Orthorhombic CaMgLa2O5 from first principles

CaMgLa2O5 was derived from BaMgLa2O5 (Immm; itself a constructed crystal) by replacing Ba by Ca.

r2SCAN: meta-GGA DFT (VASP), gave the structure
HSE06: hybrid DFT (VASP), at the r2SCAN geometry
PBEsol: plane-wave DFT (VASP), relaxed for itself

Computing times, on virtual CPUs of a shared Intel Xeon server
Method | k-points | One run
r2SCAN (VASP) | 7×7×7 | 1.8 min on 6 CPUs
PBEsol (VASP) | 7×7×7 | 5.1 min on 1 CPU
rSCAN (VASP) | 7×7×7 | 3.1 min on 4 CPUs
TASK (VASP) | 7×7×7 | 6.8 min on 1 CPU
DD-r2SCANH (VASP) | 4×4×4 | 5.9 min on 16 CPUs
HSE06 (VASP) | 4×4×4 | 6.3 min on 16 CPUs
One run is the wall time to compute the 9-atom cell from scratch, at fixed geometry with those k-points, plus any analysis of its bands, orbitals and charges, which differs between methods. One run of DD-r2SCANH (VASP) leaves out the run for its permittivity.

A machine-learned potential finds that this structure, once disturbed, distorts and gains at least 93 meV per atom.

data_CaMgLa2O5
_symmetry_space_group_name_H-M 'Immm'
_symmetry_Int_Tables_number 71
_cell_length_a 3.809
_cell_length_b 5.896
_cell_length_c 11.806
_cell_angle_alpha 90
_cell_angle_beta 90
_cell_angle_gamma 90
loop_
_atom_site_label
_atom_site_fract_x
_atom_site_fract_y
_atom_site_fract_z
O1 0 0.5 0
O2 0 0.2487 0.3632
Mg1 0 0 0.5
Ca1 0 0 0
La1 0 0.5 0.2029

La has 7 O at 2.39 to 2.53 Å; Mg has 6 O at 1.90 to 2.18 Å.

Property | Method and value
Band gap (eV) | r2SCAN gives 3.15, HSE06 gives 4.20, PBEsol gives 2.69
Formation energy (eV/atom) | r2SCAN gives −3.256, PBEsol gives −3.046
Volume per atom (Å³) | r2SCAN gives 14.73, PBEsol gives 14.51
Harmonic-mean electron mass (m_e) | PBEsol gives 1.126
Harmonic-mean hole mass (m_e) | r2SCAN gives 1.38, PBEsol gives 1.41
Highest TO phonon at Γ (cm⁻¹) | PBEsol gives 795

In r2SCAN the gap is indirect; the valence edge is mainly O p; the conduction edge is mainly Ca d and La d.

At 0 K, PBEsol finds it unstable against strain.